Relaxed point defects in In2Te5O13 (P-1)

Each is one defect in a periodic cell, named by the atoms that it adds and removes. Nearby atoms may have rearranged, and its site needn't be the most stable one. Unless it was free, the lattice is the bulk crystal's, which may come from another functional.

O in place of one Te atom (In12O79Te29, charge +2), loosely relaxed in r2SCAN+rVV10:
120
Lattice="-9.0262 -8.245 -0.0059 7.3741 0.4807 10.4061 -10.9417 8.3429 0.0102" pbc="T T T"
O -16.586 1.633 0.165
O -3.347 1.767 0.232
Te -13.773 5.193 0.233
Te -7.175 5.278 0.269
Te -9.468 -2.959 0.356
O -5.458 2.647 0.388
O -12.125 2.732 0.41
O -8.059 -5.108 0.684
O -1.054 0.053 0.848
O -14.215 0.111 0.901
O -7.438 0.093 0.912
Te -12.727 -1.096 0.972
Te -5.873 -1.083 1.033
Te -10.415 7.298 1.03
O -5.438 -4.081 1.215
O -9.753 4.162 1.178
O -10.841 -3.689 1.361
In -9.438 0.419 1.816
O -7.48 -7.972 1.906
O -11.652 0.199 1.877
In -16.116 0.532 1.935
O -4.948 0.273 1.989
O -9.063 -1.832 2.109
In -2.734 0.452 2.187
O -14.568 2.415 2.221
O -7.863 2.385 2.169
O -7.091 6.64 2.386
O -2.805 -1.714 2.489
In -12.454 2.221 2.487
O -1.268 2.164 2.474
In -8.174 -6.041 2.634
In -5.805 2.242 2.672
O -13.302 -1.774 2.827
O -6.477 -1.89 2.942
O -0.021 -1.671 2.9
O -10.348 2.155 2.942
O -3.703 2.369 2.957
Te -9.069 3.552 3.035
O -6.086 -6.047 3.068
Te -4.743 -4.71 3.109
O -12.474 4.256 3.112
O -6.034 4.264 3.172
Te -2.232 3.555 3.301
O -8.467 -4.113 3.468
Te -5.908 6.047 3.749
Te -1.582 -2.357 3.788
Te -8.144 -2.28 3.766
O -8.635 0.062 3.86
O -15.279 0.171 3.988
O -2.056 0.061 4.231
O -6.196 1.343 4.55
O -12.809 1.446 4.484
O 0.494 1.341 4.618
O -4.216 -5.455 4.932
Te -11.469 -0.542 4.921
O -8.554 2.76 4.885
Te -4.801 -0.651 5.037
Te 1.807 -0.627 4.958
O -1.879 2.766 5.083
Te -7.893 1.025 5.342
O -10.725 -2.249 5.407
Te -14.456 1.143 5.385
O -8.455 5.97 5.459
O -4.063 -2.345 5.564
Te -1.12 1.012 5.56
O -13.119 -0.837 5.817
O -6.476 -0.966 5.872
O 0.161 -0.91 5.891
O 2.637 0.352 6.332
O -10.623 0.473 6.274
O -4.075 0.41 6.419
Te -4.384 2.789 6.583
Te -11.036 2.865 6.58
Te -6.639 -5.443 6.699
O -4.23 4.584 7.091
O -6.44 -3.679 7.245
O -0.128 -3.715 7.199
Te -10.197 -2.955 7.282
O -8.86 -1.622 7.307
Te -7.875 5.238 7.279
O -6.536 6.578 7.277
O -1.746 -6.049 7.421
Te -3.516 -2.984 7.433
O -2.218 -1.573 7.374
O -6.017 2.37 7.514
O 0.759 2.351 7.664
In -4.438 6.557 7.788
O -5.4 -6.125 7.918
In -6.779 -1.681 7.899
In -0.164 -1.724 7.895
O -9.86 2.284 7.929
O -3.194 2.241 7.954
O 1.941 -1.852 8.141
O -11.346 -1.689 8.095
O -4.655 -1.748 8.267
In 3.454 -0.024 8.329
In -3.195 0.139 8.444
In -9.874 0.16 8.395
O 5.692 0.21 8.425
O -0.856 0.33 8.546
O -7.62 0.36 8.45
Te -2.4 -6.617 9.224
O -2.606 -3.471 9.241
O -7.195 4.72 9.177
O -0.526 4.757 9.184
Te -6.621 1.704 9.326
O -5.093 0.56 9.489
O -11.772 0.687 9.521
Te 0.132 1.639 9.459
O 1.705 0.513 9.576
O -4.721 6.03 9.854
O -7.133 -2.106 9.958
O -0.352 -2.131 10.099
Te -3.096 3.715 10.063
Te 1.04 -4.516 10.212
O 3.15 3.135 10.217
O 3.761 -0.972 10.269
O -9.628 -0.811 10.297
O -2.832 -0.792 10.356
O -2.188 2.042 10.393

O in place of one Te atom (In12O79Te29, charge -2), loosely relaxed in r2SCAN+rVV10:
120
Lattice="-9.0262 -8.245 -0.0059 7.3741 0.4807 10.4061 -10.9417 8.3429 0.0102" pbc="T T T"
O -9.771 1.481 0.12
O -16.397 1.554 0.09
O -5.516 2.367 0.323
Te -13.757 5.185 0.251
Te -7.115 5.218 0.27
Te -9.48 -3.092 0.357
O -7.919 -5.509 0.503
O -12.216 2.805 0.482
O -0.93 0.05 0.889
O -14.194 0.106 0.894
Te -12.666 -1.1 1.01
O -7.53 0.032 0.957
Te -10.332 7.253 1.043
Te -6.025 -1.146 1.062
O -5.472 -4.166 1.216
O -9.791 4.13 1.236
O -11.567 -3.617 1.274
O -11.691 0.242 1.943
O -18.348 0.331 1.927
In -16.089 0.516 1.94
O -5.047 0.161 2.043
In -9.438 0.421 1.96
In -2.817 0.495 1.973
O -10.321 -5.894 2.242
O -7.949 2.363 2.233
O -14.592 2.418 2.258
O -2.758 -1.723 2.385
O -7.078 6.624 2.403
O -9.469 -1.675 2.541
In -5.825 2.217 2.486
In -12.483 2.257 2.549
In -8.239 -6.03 2.587
O -3.748 2.353 2.817
Te -11.451 -4.512 2.929
O -6.647 -1.853 2.904
O -13.304 -1.717 2.872
O 0.02 -1.716 2.893
O -6.126 -6.078 3.06
Te -4.816 -4.716 3.099
O -10.396 2.176 3.085
Te -9.109 3.564 3.106
O -5.997 4.26 3.124
O -12.491 4.281 3.234
O -8.383 -4.051 3.341
Te -1.601 -2.268 3.776
Te -5.898 6.016 3.763
Te -8.25 -2.256 3.869
O -2.085 0.123 4.041
O -15.293 0.184 4.016
O -8.578 0.151 4.057
O 0.421 1.357 4.535
O -12.839 1.474 4.538
O -6.143 1.494 4.519
O -4.255 -5.46 4.933
Te -4.757 -0.583 5.016
Te 1.825 -0.616 4.985
Te -11.445 -0.503 4.975
O -8.545 2.86 4.953
O -1.989 2.771 5.136
Te -14.493 1.155 5.428
Te -7.763 1.156 5.43
O -8.301 6.015 5.403
O -4.059 -2.29 5.492
O -10.697 -2.209 5.45
Te -1.237 1.098 5.45
O 0.218 -1.032 5.867
O -13.09 -0.835 5.855
O -6.417 -0.821 5.919
O -3.947 0.434 6.391
O 2.638 0.368 6.368
O -10.639 0.486 6.367
Te -6.644 -5.428 6.602
Te -4.307 2.812 6.581
Te -11.041 2.881 6.619
O -6.575 -3.638 7.125
O -4.224 4.605 7.145
O -0.127 -3.705 7.214
Te -10.174 -2.955 7.3
O -8.85 -1.603 7.346
Te -7.765 5.308 7.269
O -6.477 6.688 7.313
Te -3.493 -3.006 7.426
O -2.211 -1.611 7.37
O -1.722 -6.016 7.493
O -5.946 2.334 7.512
O 0.815 2.32 7.621
O -5.297 -6.034 7.742
In -4.413 6.598 7.846
In -6.75 -1.686 7.892
In -0.118 -1.662 7.914
O -9.838 2.303 7.963
O -3.16 2.258 7.985
O 2 -1.862 8.11
O -11.324 -1.711 8.135
O -4.647 -1.754 8.221
In -9.826 0.167 8.441
In -3.116 0.132 8.498
In 3.485 0.164 8.477
O 5.745 0.247 8.48
O -7.578 0.345 8.478
O -0.904 0.358 8.472
O -7.101 4.711 9.149
O -2.742 -3.539 9.206
O -0.511 4.738 9.19
Te -2.346 -6.607 9.332
Te -6.576 1.695 9.353
Te 0.149 1.676 9.395
O 1.551 0.373 9.487
O -11.723 0.633 9.521
O -5.037 0.565 9.499
O -7.096 -2.148 9.947
O -4.682 6.048 9.917
O -0.362 -2.167 9.966
Te 1.12 -4.62 10.132
Te -3.142 3.65 10.139
O 3.771 -1.021 10.257
O -9.577 -0.866 10.314
O -2.851 -0.897 10.39
O 3.939 1.669 10.401
O 3.275 2.943 10.388

O in place of one Te atom (In12O79Te29, charge -4), loosely relaxed in r2SCAN+rVV10:
120
Lattice="-9.0262 -8.245 -0.0059 7.3741 0.4807 10.4061 -10.9417 8.3429 0.0102" pbc="T T T"
O -16.317 1.537 0.107
O -9.774 1.469 0.121
Te -7.04 4.965 0.221
Te -9.468 -3.14 0.335
Te -13.757 5.191 0.275
O -7.849 -5.524 0.528
O -12.214 2.777 0.482
O -5.111 3.128 0.802
O -14.171 0.083 0.897
O -7.532 0.101 0.91
Te -10.016 7.204 0.877
Te -12.673 -1.171 1.04
Te -6.001 -1.042 1.005
O -0.738 0.042 0.978
O -5.43 -4.176 1.21
O -9.769 4.095 1.219
O -11.571 -3.625 1.321
O -11.667 0.191 1.926
O -18.187 0.307 1.897
O -4.988 0.283 1.91
In -9.413 0.437 1.963
In -15.999 0.521 2.017
In -2.752 0.514 1.971
O -10.238 -5.85 2.242
O -2.628 -1.686 2.328
O -14.553 2.413 2.254
O -7.907 2.375 2.26
O -9.358 -1.685 2.466
In -12.444 2.249 2.54
O -7.08 6.641 2.539
In -8.154 -6.064 2.571
In -5.776 2.333 2.603
O -13.311 -1.769 2.881
O -6.561 -1.725 2.915
O -3.655 2.351 2.929
Te -11.376 -4.5 2.976
O -6.063 -6.071 3.104
Te -4.764 -4.7 3.088
O -10.36 2.166 3.079
Te -9.074 3.569 3.117
O -10.782 6.556 3.091
O -12.486 4.269 3.195
O -8.188 -4.039 3.297
O -6.08 4.262 3.524
Te -1.505 -2.276 3.766
Te -8.167 -2.244 3.829
Te -5.903 6.087 3.897
O -8.579 0.15 4.048
O -2.054 0.159 4.031
O -15.202 0.264 4.078
O -6.112 1.429 4.525
O 0.46 1.357 4.521
O -12.756 1.463 4.508
O -4.152 -5.382 4.936
O -8.481 2.861 4.94
Te -4.753 -0.659 5.003
Te 1.842 -0.606 4.983
Te -11.419 -0.499 4.954
O -1.88 2.812 5.139
O -10.68 -2.226 5.379
Te -7.755 1.15 5.422
Te -1.199 1.105 5.449
O -8.32 6.02 5.434
O -4.162 -2.387 5.492
Te -14.378 1.257 5.482
O -13.061 -0.815 5.849
O 0.236 -0.961 5.89
O -6.432 -0.837 5.894
O -10.601 0.463 6.346
O -3.947 0.35 6.385
O 2.673 0.381 6.388
Te -6.726 -5.467 6.557
Te -4.319 2.78 6.576
Te -11.087 2.884 6.579
O -6.939 -3.654 6.998
O -4.279 4.576 7.112
O -1.874 -5.802 7.167
O 0.064 -3.689 7.16
Te -10.179 -2.975 7.235
O -2.249 -1.734 7.336
O -8.892 -1.592 7.339
Te -7.83 5.32 7.318
O -6.496 6.654 7.319
Te -3.527 -3.134 7.425
O 0.674 2.196 7.443
O -5.959 2.294 7.474
In -6.791 -1.726 7.838
In -4.433 6.59 7.828
O -5.483 -5.927 7.869
In -0.139 -1.723 7.869
O -3.174 2.204 7.976
O -2.34 6.486 8.046
O 1.988 -1.785 8.149
O -10.062 2.255 8.088
O -4.7 -1.874 8.196
In -3.163 0.037 8.45
O 5.76 0.223 8.441
In -9.866 0.122 8.461
O -0.936 0.239 8.455
In 3.529 0.204 8.498
O -7.619 0.353 8.452
O -0.675 4.721 9.141
O -2.778 -3.607 9.208
O -7.113 4.703 9.172
Te 0.032 1.689 9.281
Te -6.58 1.642 9.356
O -5.062 0.486 9.451
O 1.601 0.578 9.53
O -11.712 0.424 9.581
Te -2.642 -6.704 9.666
O -0.387 -2.211 9.92
O -7.157 -2.056 9.879
O -4.703 6.044 9.897
Te 1.166 -4.667 10.116
Te -3.146 3.638 10.137
O 1.214 3.556 10.202
O 3.699 -1.055 10.259
O -9.659 -0.983 10.334
O -2.88 -0.967 10.34
O 4.567 1.556 10.326

O in place of one Te atom (In12O79Te29, charge -6), loosely relaxed in r2SCAN+rVV10:
120
Lattice="-9.0262 -8.245 -0.0059 7.3741 0.4807 10.4061 -10.9417 8.3429 0.0102" pbc="T T T"
O -9.685 1.449 0.052
O -16.281 1.602 0.069
Te -9.515 -3.163 0.279
Te -6.92 4.731 0.282
Te -13.729 5.152 0.252
O -7.848 -5.549 0.47
O -12.139 2.779 0.46
O -5.991 3.069 0.531
Te -9.862 7.227 0.709
O -7.567 -0.006 0.843
O -0.736 0.075 0.901
O -14.089 0.227 0.89
Te -5.991 -1.094 1.008
Te -12.693 -1.114 1.148
O -5.438 -4.145 1.184
O -11.681 -3.641 1.153
O -9.643 4.05 1.191
O -11.571 0.244 1.826
O -5.013 0.256 1.849
O -18.169 0.298 1.879
In -2.718 0.444 1.894
In -15.975 0.489 1.944
In -9.383 0.474 2.015
O -10.273 -5.832 2.12
O -15.723 -1.662 2.235
O -2.562 -1.716 2.309
O -14.541 2.478 2.264
O -8.013 2.193 2.397
In -8.22 -6.084 2.511
O -9.367 -1.696 2.458
In -12.417 2.25 2.528
In -5.832 2.492 2.575
O -3.689 2.213 2.652
Te -11.56 -4.509 2.813
O -6.57 -1.66 2.95
O -6.094 -6.098 3.019
O -13.184 -1.376 3.016
Te -4.837 -4.704 3.073
O -10.406 2.071 3.146
O -4.69 4.357 3.143
O -8.013 -4.035 3.17
O -12.377 4.274 3.17
O -10.715 6.583 3.18
Te -9.063 3.546 3.259
O -7.069 4.261 3.367
Te -5.819 5.806 3.721
Te -8.171 -2.28 3.807
Te -1.442 -2.291 3.772
O -2.086 0.168 4.016
O -8.592 0.058 4.138
O -15.392 0.226 4.069
O -12.866 1.409 4.459
O -6.117 1.448 4.479
O 0.38 1.456 4.502
O -4.241 -5.416 4.925
Te -4.741 -0.653 4.949
Te -11.454 -0.504 4.946
Te 1.837 -0.606 4.982
O -8.555 2.774 5.064
O -2.065 2.791 5.203
O -4.131 -2.379 5.435
O -10.711 -2.227 5.424
Te -7.714 1.09 5.449
Te -1.257 1.122 5.436
Te -14.495 1.189 5.415
O -8.354 6.034 5.435
O -13.081 -0.849 5.846
O -6.403 -0.853 5.874
O 0.238 -0.899 5.922
O -3.935 0.346 6.335
O 2.668 0.374 6.405
O -10.677 0.451 6.382
Te -6.758 -5.478 6.547
Te -4.265 2.796 6.511
Te -11.097 2.884 6.513
O 0.108 -3.659 7.005
O -6.91 -3.644 6.951
O -4.188 4.579 7.076
O -1.862 -5.732 7.177
Te -10.137 -2.983 7.242
O -2.239 -1.728 7.308
O -8.883 -1.563 7.338
Te -7.822 5.308 7.289
O -6.486 6.635 7.318
Te -3.527 -3.126 7.359
O -5.931 2.332 7.431
O 0.675 2.202 7.487
In -0.138 -1.748 7.839
In -4.399 6.581 7.807
O -5.499 -5.912 7.854
In -6.788 -1.723 7.858
O -3.149 2.197 7.92
O -9.997 2.315 8.002
O -4.692 -1.866 8.135
O 1.985 -1.837 8.154
O -2.298 6.39 8.167
In -3.172 0.047 8.428
In -9.818 0.203 8.421
O 5.76 0.211 8.404
In 3.551 0.212 8.508
O -7.57 0.345 8.463
O -0.936 0.261 8.465
O -0.409 4.566 9.082
O -2.812 -3.626 9.151
O -7.111 4.674 9.154
Te 0.049 1.616 9.346
Te -6.509 1.682 9.3
O -5.037 0.506 9.374
O -11.744 0.487 9.46
O 1.614 0.488 9.511
Te -2.666 -6.693 9.631
O -0.424 -2.281 9.858
O -7.117 -2.193 9.873
O -4.697 6.015 9.852
Te 1.162 -4.632 10.081
Te -3.06 3.641 10.131
O 4.51 1.517 10.244
O 3.711 -1.098 10.259
O -2.887 -0.996 10.28
O -9.692 -0.715 10.343

O in place of one Te atom (In12O79Te29, charge +1, atomic moments summing to 0.9 μB), loosely relaxed in r2SCAN+rVV10:
120
Lattice="-9.0262 -8.245 -0.0059 7.3741 0.4807 10.4061 -10.9417 8.3429 0.0102" pbc="T T T"
O -16.626 1.666 0.181
O -3.263 1.695 0.228
Te -13.789 5.2 0.228
Te -7.174 5.279 0.273
Te -9.435 -2.986 0.37
O -12.204 2.763 0.412
O -5.376 2.663 0.465
O -8.094 -5.021 0.721
O -1.038 0.062 0.842
O -14.22 0.11 0.901
O -7.44 0.095 0.941
Te -12.734 -1.106 0.978
Te -5.894 -1.057 1.03
Te -10.404 7.308 1.02
O -5.44 -4.061 1.214
O -9.788 4.138 1.175
O -10.836 -3.683 1.371
In -9.437 0.393 1.804
O -7.477 -7.958 1.902
O -11.667 0.182 1.895
In -16.115 0.545 1.935
O -4.951 0.267 2.01
O -9.048 -1.877 2.124
In -2.747 0.474 2.147
O -14.575 2.419 2.21
O -7.886 2.386 2.163
O -7.113 6.646 2.396
O -2.799 -1.705 2.462
In -12.464 2.217 2.486
O -1.254 2.179 2.476
In -5.803 2.256 2.62
In -8.169 -6.035 2.653
O -13.32 -1.798 2.813
O -0.019 -1.677 2.883
O -6.453 -1.916 2.994
O -10.367 2.139 2.951
O -3.695 2.375 2.977
Te -9.096 3.54 3.025
O -6.081 -6.036 3.074
Te -4.735 -4.701 3.111
O -12.486 4.259 3.123
O -6.062 4.261 3.204
Te -2.235 3.563 3.295
O -8.427 -4.13 3.527
Te -8.124 -2.293 3.793
Te -1.59 -2.339 3.775
Te -5.926 6.046 3.753
O -8.647 0.051 3.86
O -15.274 0.191 3.974
O -2.049 0.072 4.198
O -6.206 1.349 4.516
O -12.803 1.439 4.48
O 0.498 1.324 4.613
O -4.183 -5.44 4.92
Te -11.467 -0.544 4.916
O -8.581 2.762 4.885
Te -4.806 -0.651 5.037
Te 1.801 -0.64 4.954
O -1.87 2.773 5.094
Te -7.895 1.035 5.323
O -10.726 -2.25 5.416
Te -14.453 1.148 5.382
O -8.445 5.957 5.444
Te -1.128 1.02 5.545
O -4.082 -2.35 5.573
O -13.115 -0.844 5.812
O -6.479 -0.962 5.875
O 0.158 -0.931 5.879
O 2.658 0.333 6.308
O -10.626 0.474 6.271
O -4.083 0.401 6.431
Te -4.375 2.777 6.564
Te -11.036 2.874 6.575
Te -6.599 -5.438 6.669
O -4.235 4.578 7.06
O -0.129 -3.713 7.209
O -6.474 -3.695 7.308
Te -10.193 -2.956 7.285
O -8.865 -1.611 7.307
Te -7.881 5.244 7.277
O -6.537 6.576 7.282
O -1.744 -6.049 7.411
Te -3.521 -2.987 7.446
O -2.234 -1.573 7.378
O -6.002 2.381 7.521
O 0.805 2.265 7.587
In -4.439 6.545 7.778
O -5.342 -6.144 7.864
In -6.778 -1.691 7.904
In -0.173 -1.71 7.894
O -3.166 2.246 7.922
O -9.851 2.292 7.918
O 1.933 -1.845 8.13
O -11.349 -1.695 8.097
O -4.655 -1.751 8.289
In 3.454 -0.003 8.327
In -9.873 0.167 8.388
O 5.708 0.197 8.419
O -7.614 0.359 8.441
In -3.168 0.157 8.482
O -0.856 0.325 8.527
Te -2.408 -6.617 9.218
O -7.226 4.715 9.183
O -0.509 4.77 9.178
O -2.593 -3.482 9.252
Te -6.618 1.708 9.32
Te 0.144 1.673 9.393
O -5.087 0.575 9.491
O -11.762 0.701 9.518
O 1.689 0.51 9.578
O -4.736 6.025 9.843
O -7.134 -2.081 9.975
O -0.334 -2.127 10.083
Te -3.145 3.673 10.077
Te 1.024 -4.477 10.221
O 3.75 -0.968 10.252
O -9.63 -0.806 10.295
O 3.27 3.181 10.321
O -2.815 -0.824 10.376
O -2.338 1.981 10.406

O in place of one Te atom (In12O79Te29, charge +3, atomic moments summing to 0.9 μB), loosely relaxed in r2SCAN+rVV10:
120
Lattice="-9.0262 -8.245 -0.0059 7.3741 0.4807 10.4061 -10.9417 8.3429 0.0102" pbc="T T T"
O -10.165 -1.333 0.086
Te -13.776 5.172 0.201
Te -7.227 5.264 0.223
O -16.719 1.791 0.278
O -3.225 1.809 0.313
O -12.22 2.731 0.382
Te -9.354 -2.996 0.504
O -5.362 2.701 0.498
O -1.039 -0.082 0.742
O -8.107 -4.759 0.916
O -14.275 0.115 0.862
O -7.424 0.086 0.945
Te -12.811 -1.135 0.957
Te -5.825 -0.967 1.007
Te -10.341 7.271 0.978
O -9.765 4.049 1.136
O -5.376 -3.943 1.218
O -10.922 -3.599 1.618
In -9.471 0.34 1.725
O -7.482 -7.941 1.867
O -11.728 0.133 1.88
O -4.869 0.36 2.04
In -16.11 0.607 1.95
In -2.696 0.315 2.067
O -8.999 -1.869 2.21
O -7.858 2.284 2.158
O -14.598 2.433 2.231
O -1.282 1.962 2.332
In -12.46 2.165 2.447
O -7.192 6.7 2.362
O -2.796 -1.797 2.506
In -5.743 2.367 2.64
In -8.171 -6.071 2.655
O -13.422 -1.852 2.766
O -0.007 -1.652 2.886
O -10.329 2.009 2.909
O -3.681 2.995 2.997
Te -9.076 3.448 2.985
O -6.13 -5.894 3.128
O -6.419 -1.927 3.059
O -12.375 4.202 3.085
Te -10.937 -4.752 3.192
Te -4.699 -4.649 3.152
O -6.364 4.282 3.212
O -9.097 -4.245 3.507
Te -6.028 6.062 3.719
Te -1.521 -2.422 3.763
Te -8.057 -2.071 3.913
O -8.505 -0.114 3.935
O -15.323 0.231 3.971
O -2.12 0.101 4.216
O -6.126 1.348 4.508
O -12.802 1.431 4.452
O 0.462 1.371 4.615
O -4.162 -5.418 4.939
Te -11.484 -0.553 4.866
O -8.563 2.66 4.868
Te 1.762 -0.615 4.954
O -1.929 2.845 5.025
Te -4.715 -0.741 5.071
O -10.716 -2.289 5.279
Te -7.752 1.051 5.415
Te -14.443 1.152 5.368
Te -1.145 1.011 5.539
O -8.597 5.964 5.465
O -4.032 -2.427 5.678
O -6.455 -1.019 5.843
O -13.126 -0.858 5.761
O 0.073 -0.818 5.899
O -10.598 0.444 6.207
O 2.622 0.338 6.314
O -4.055 0.336 6.461
Te -4.386 2.746 6.516
Te -11.006 2.885 6.602
Te -6.549 -5.439 6.717
O -4.255 4.55 6.976
Te -10.203 -2.999 7.204
O -8.847 -1.677 7.191
O -6.577 6.539 7.236
O -0.056 -3.714 7.28
Te -7.947 5.236 7.269
O -6.297 -3.714 7.39
O -12.659 2.291 7.433
O -2.252 -1.616 7.537
O -6.041 2.34 7.455
Te -3.57 -3.003 7.591
O 0.833 2.31 7.623
In -4.46 6.5 7.706
O -5.32 -6.189 7.908
In -6.793 -1.723 7.907
In -0.183 -1.689 7.922
O -3.204 2.241 7.906
O -9.821 2.252 7.914
O -11.352 -1.72 7.985
O 1.921 -1.814 8.15
In 3.457 -0.042 8.31
In -9.901 0.112 8.298
O -4.679 -1.713 8.363
O -7.633 0.317 8.399
O -5.229 8.491 8.358
O -0.843 0.365 8.512
In -3.167 0.165 8.553
O -0.521 4.754 9.104
Te -2.412 -6.694 9.191
O -7.288 4.714 9.181
Te -6.652 1.681 9.276
Te 0.142 1.712 9.406
O -2.697 -3.508 9.496
O -11.753 0.639 9.495
O -5.114 0.577 9.485
O 1.718 0.545 9.611
O -4.746 5.97 9.764
O -7.177 -2.089 9.966
Te -3.17 3.639 10.026
O -0.321 -2.083 10.094
O -9.675 -0.827 10.215
Te 1.036 -4.344 10.275
O 3.778 -0.958 10.267
O -2.362 1.927 10.33
O 3.292 3.247 10.374

O in place of one Te atom (In12O79Te29, charge -1, atomic moments summing to 0.9 μB), loosely relaxed in r2SCAN+rVV10:
120
Lattice="-9.0262 -8.245 -0.0059 7.3741 0.4807 10.4061 -10.9417 8.3429 0.0102" pbc="T T T"
O -16.408 1.546 0.085
O -9.716 1.491 0.097
O -3.364 1.494 0.104
Te -13.765 5.233 0.228
Te -7.131 5.234 0.284
Te -9.457 -3.096 0.364
O -5.382 2.592 0.402
O -7.925 -5.509 0.504
O -12.19 2.801 0.469
O -7.53 0.027 0.921
O -0.991 0.047 0.876
O -14.203 0.094 0.893
Te -12.676 -1.102 1.006
Te -10.376 7.263 1.044
Te -6.012 -1.129 1.063
O -5.478 -4.162 1.212
O -9.761 4.13 1.225
O -11.517 -3.693 1.269
O -11.693 0.246 1.926
O -18.38 0.333 1.921
In -9.447 0.411 1.941
In -16.104 0.506 1.929
O -5.034 0.221 2.011
In -2.783 0.499 2.092
O -14.584 2.414 2.242
O -7.9 2.352 2.22
O -1.294 2.3 2.304
O -2.802 -1.695 2.433
O -7.089 6.622 2.407
O -9.489 -1.668 2.55
In -12.471 2.257 2.534
In -8.222 -6.024 2.592
In -5.819 2.216 2.614
O -3.736 2.378 2.847
O -6.656 -1.839 2.869
O -13.302 -1.745 2.866
O -0.018 -1.707 2.895
Te -11.4 -4.511 2.968
O -6.119 -6.081 3.056
Te -4.801 -4.723 3.088
O -10.369 2.177 3.054
Te -9.068 3.556 3.089
O -12.524 4.283 3.196
O -6.034 4.262 3.151
O -8.443 -4.042 3.336
Te -1.62 -2.288 3.792
Te -5.903 6.031 3.766
Te -8.258 -2.246 3.861
O -8.555 0.146 4.045
O -15.275 0.176 3.991
O -2.084 0.11 4.119
O 0.442 1.336 4.543
O -12.825 1.476 4.523
O -6.131 1.471 4.594
O -4.251 -5.461 4.929
Te 1.796 -0.638 4.948
O -8.533 2.839 4.949
Te -4.766 -0.606 5.045
Te -11.44 -0.516 4.955
O -1.954 2.778 5.126
O -10.68 -2.213 5.438
Te -14.482 1.154 5.398
O -8.332 5.989 5.403
O -4.08 -2.319 5.515
Te -7.784 1.132 5.456
Te -1.207 1.113 5.493
O -13.087 -0.839 5.838
O 0.206 -1.024 5.868
O -6.433 -0.852 5.928
O 2.652 0.356 6.301
O -10.631 0.478 6.345
O -3.974 0.411 6.421
Te -6.672 -5.441 6.624
Te -4.304 2.803 6.597
Te -11.024 2.851 6.586
O -4.196 4.597 7.143
O -6.593 -3.673 7.205
O -0.078 -3.731 7.182
Te -7.791 5.274 7.247
Te -10.171 -2.957 7.3
O -8.849 -1.603 7.345
O -6.475 6.635 7.266
Te -3.507 -3.03 7.433
O -2.218 -1.633 7.367
O -1.718 -6.021 7.465
O -5.95 2.35 7.527
O 0.738 2.281 7.562
O -5.409 -6.092 7.84
In -4.406 6.593 7.823
In -6.759 -1.691 7.908
In -0.13 -1.721 7.885
O -9.839 2.282 7.949
O -3.154 2.237 7.994
O 2.007 -1.841 8.086
O -11.319 -1.707 8.128
O -4.652 -1.775 8.241
In 3.449 0.043 8.347
In -9.833 0.159 8.44
O 5.716 0.247 8.444
In -3.147 0.106 8.495
O -7.582 0.348 8.481
O -0.91 0.325 8.487
O -2.717 -3.543 9.211
O -7.124 4.741 9.151
O -0.495 4.742 9.191
Te -2.355 -6.611 9.288
Te 0.108 1.639 9.37
Te -6.581 1.693 9.361
O 1.618 0.468 9.511
O -11.75 0.625 9.512
O -5.047 0.556 9.506
O -0.338 -2.163 9.946
O -4.687 6.056 9.888
O -7.105 -2.13 9.967
Te 1.116 -4.625 10.137
Te -3.122 3.656 10.128
O 3.795 -0.946 10.232
O -9.596 -0.857 10.321
O 3.29 3.111 10.345
O -2.839 -0.901 10.388
